Relaxed structures from a DFT study of acetic acid adsorbed on amorphous SiO2 with 4.1 OH per nm²

They can include metastable forms and reference structures, such as a clean host or a free molecule. Learned potentials proposed many of the starting structures, and made any amorphous part.

A slab (C2H16O62Si29), relaxed in r2SCAN+rVV10 with the first 34 atoms held:
109
Lattice="12.0481 0 0 -0.1842 12.0409 0 0 0 32" pbc="T T F"
H 6.495 8.504 5
H 1.397 2.37 5.221
H 5.891 4.253 5.189
H 11.44 11.547 5.236
O 0.269 11.591 5.618
O 0.771 2.226 5.933
O 8.161 3.645 6.092
H 10.633 4.226 6.212
Si 6.606 3.958 6.436
Si 6.571 8.685 6.449
Si 0.771 0.764 6.654
O 7.192 10.182 6.744
H 2.94 4.14 6.884
Si 9.444 3.98 7.027
O 5.941 2.668 7.147
O 7.549 7.546 7.092
O 5.076 8.57 7.086
O 2.237 0.405 7.21
O 6.488 5.182 7.481
O 9.145 0.083 7.704
O 11.695 0.874 7.784
O 9.067 5.368 7.81
O 3.884 10.753 7.875
O 9.703 2.679 7.951
Si 7.654 6.183 7.968
Si 7.948 10.878 8
Si 3.326 0.06 8.346
Si 10.2 1.178 8.301
Si 4.285 9.267 8.312
O 8.806 9.659 8.647
O 2.967 8.441 8.835
O 6.863 11.426 9.101
O 5.329 9.28 9.562
O 2.308 11.819 9.685
Si 3.024 4.297 8.328
O 3.026 5.893 8.455
O 4.469 1.165 8.66
Si 5.369 2.512 8.668
O 4.39 3.747 8.991
O 1.816 3.591 9.152
O 7.319 6.417 9.535
Si 2.852 7.018 9.569
O 6.528 2.611 9.81
O 10.356 1.102 9.901
Si 9.195 9.471 10.217
O 1.407 6.764 10.267
O 11.731 3.292 10.533
O 10.676 10.001 10.513
O 4.131 7.03 10.581
Si 1.297 3.314 10.661
O 9.003 7.955 10.708
Si 7.109 11.491 10.705
O 9.039 3.189 10.755
Si 10.452 2.379 10.903
Si 4.964 8.401 10.911
O 7.975 0.859 11.042
Si 7.616 2.432 11.005
Si 7.66 7.077 10.965
Si 2 0.277 11.139
O 8.167 10.35 11.101
O 1.945 1.916 11.223
O 0.326 11.785 11.38
O 6.407 7.988 11.491
O 1.713 4.566 11.646
Si 1.183 6.12 11.745
O 5.863 11.332 11.725
O 3.977 9.263 11.85
Si 11.404 10.586 11.832
O 7.949 6.042 12.165
O 2.761 11.629 12.27
O 10.722 1.861 12.394
O 11.727 6.121 12.354
O 0.206 9.33 12.394
O 7.135 2.764 12.513
O 1.969 7.196 12.689
O 10.332 11.251 12.874
Si 3.371 10.278 12.955
H 3.55 2.642 13.416
Si 1.163 8.456 13.374
Si 5.96 11.283 13.377
Si 10.338 0.732 13.488
H 8.032 10.437 13.558
Si 8.267 6.442 13.724
O 9.722 7.18 13.747
O 6.249 0.737 13.943
O 8.787 1.011 13.862
Si 7.397 1.874 13.88
Si 11.21 6.572 13.856
O 2.286 9.498 13.879
O 7.132 10.265 13.862
O 4.571 10.698 13.935
H 7.042 8.302 14.147
C 3.111 2.5 14.407
O 7.12 7.362 14.367
O 0.167 7.731 14.428
H 2.718 1.49 14.477
H 3.312 4.909 14.505
C 2.022 3.498 14.607
O 2.363 4.789 14.644
O 8.394 5.084 14.613
O 11.334 0.849 14.744
O 0.839 3.229 14.733
H 11.865 1.657 14.826
H 11.795 4.586 14.834
O 11.108 5.287 14.834
H 9.314 4.927 14.902
H 3.909 2.638 15.141
H 7.548 3.719 15.072
O 7.209 2.804 15.165

A slab (C2H16O62Si29), relaxed in r2SCAN+rVV10 with the first 34 atoms held:
109
Lattice="12.0481 0 0 -0.1842 12.0409 0 0 0 32" pbc="T T F"
H 6.495 8.504 5
H 1.397 2.37 5.221
H 5.891 4.253 5.189
H 11.44 11.547 5.236
O 0.269 11.591 5.618
O 0.771 2.226 5.933
O 8.161 3.645 6.092
H 10.633 4.226 6.212
Si 6.606 3.958 6.436
Si 6.571 8.685 6.449
Si 0.771 0.764 6.654
O 7.192 10.182 6.744
H 2.94 4.14 6.884
Si 9.444 3.98 7.027
O 5.941 2.668 7.147
O 7.549 7.546 7.092
O 5.076 8.57 7.086
O 2.237 0.405 7.21
O 6.488 5.182 7.481
O 9.145 0.083 7.704
O 11.695 0.874 7.784
O 9.067 5.368 7.81
O 3.884 10.753 7.875
O 9.703 2.679 7.951
Si 7.654 6.183 7.968
Si 7.948 10.878 8
Si 3.326 0.06 8.346
Si 10.2 1.178 8.301
Si 4.285 9.267 8.312
O 8.806 9.659 8.647
O 2.967 8.441 8.835
O 6.863 11.426 9.101
O 5.329 9.28 9.562
O 2.308 11.819 9.685
Si 3.017 4.295 8.329
O 3.012 5.89 8.455
O 4.469 1.165 8.66
Si 5.366 2.514 8.668
O 4.386 3.748 8.989
O 1.812 3.588 9.156
O 7.327 6.418 9.536
Si 2.856 7.018 9.57
O 6.529 2.618 9.807
O 10.353 1.096 9.901
Si 9.201 9.474 10.215
O 1.415 6.777 10.28
O 11.732 3.278 10.549
O 10.685 10.005 10.505
O 4.143 7.023 10.569
Si 1.299 3.308 10.668
O 9.01 7.96 10.71
Si 7.109 11.489 10.706
O 9.04 3.183 10.767
Si 10.449 2.368 10.907
Si 4.97 8.395 10.91
O 7.968 0.861 11.04
Si 7.609 2.434 11.007
Si 7.667 7.079 10.966
Si 2.019 0.275 11.146
O 8.183 10.362 11.103
O 1.953 1.914 11.229
O 0.342 11.782 11.399
O 6.417 7.992 11.488
O 1.701 4.564 11.65
Si 1.184 6.117 11.749
O 5.868 11.319 11.728
Si 11.43 10.568 11.822
O 3.978 9.242 11.856
O 7.957 6.044 12.165
O 2.787 11.609 12.251
O 10.715 1.83 12.397
O 11.725 6.135 12.352
O 0.229 9.306 12.367
O 7.126 2.763 12.515
O 1.976 7.168 12.717
O 10.37 11.219 12.894
Si 3.381 10.268 12.958
Si 1.177 8.446 13.373
Si 5.96 11.274 13.381
Si 10.3 0.694 13.467
H 3.439 3.191 13.484
H 8.029 10.412 13.524
Si 8.265 6.441 13.727
O 8.759 0.976 13.833
O 9.722 7.181 13.754
O 6.232 0.73 13.944
Si 7.377 1.865 13.876
Si 11.211 6.583 13.855
O 2.284 9.499 13.88
O 7.139 10.262 13.865
O 4.581 10.671 13.94
H 7.037 8.3 14.154
O 7.123 7.36 14.373
O 0.165 7.746 14.429
C 3.065 3.372 14.493
O 1.924 1.318 14.564
O 8.4 5.079 14.608
H 1.036 0.9 14.659
C 1.788 2.63 14.677
H 2.917 4.435 14.65
O 11.273 0.842 14.764
O 11.135 5.302 14.84
O 0.699 3.149 14.915
H 11.841 4.625 14.877
H 9.316 4.929 14.909
H 11.435 1.765 15.039
H 7.556 3.709 15.068
O 7.256 2.783 15.173
H 3.816 2.983 15.183
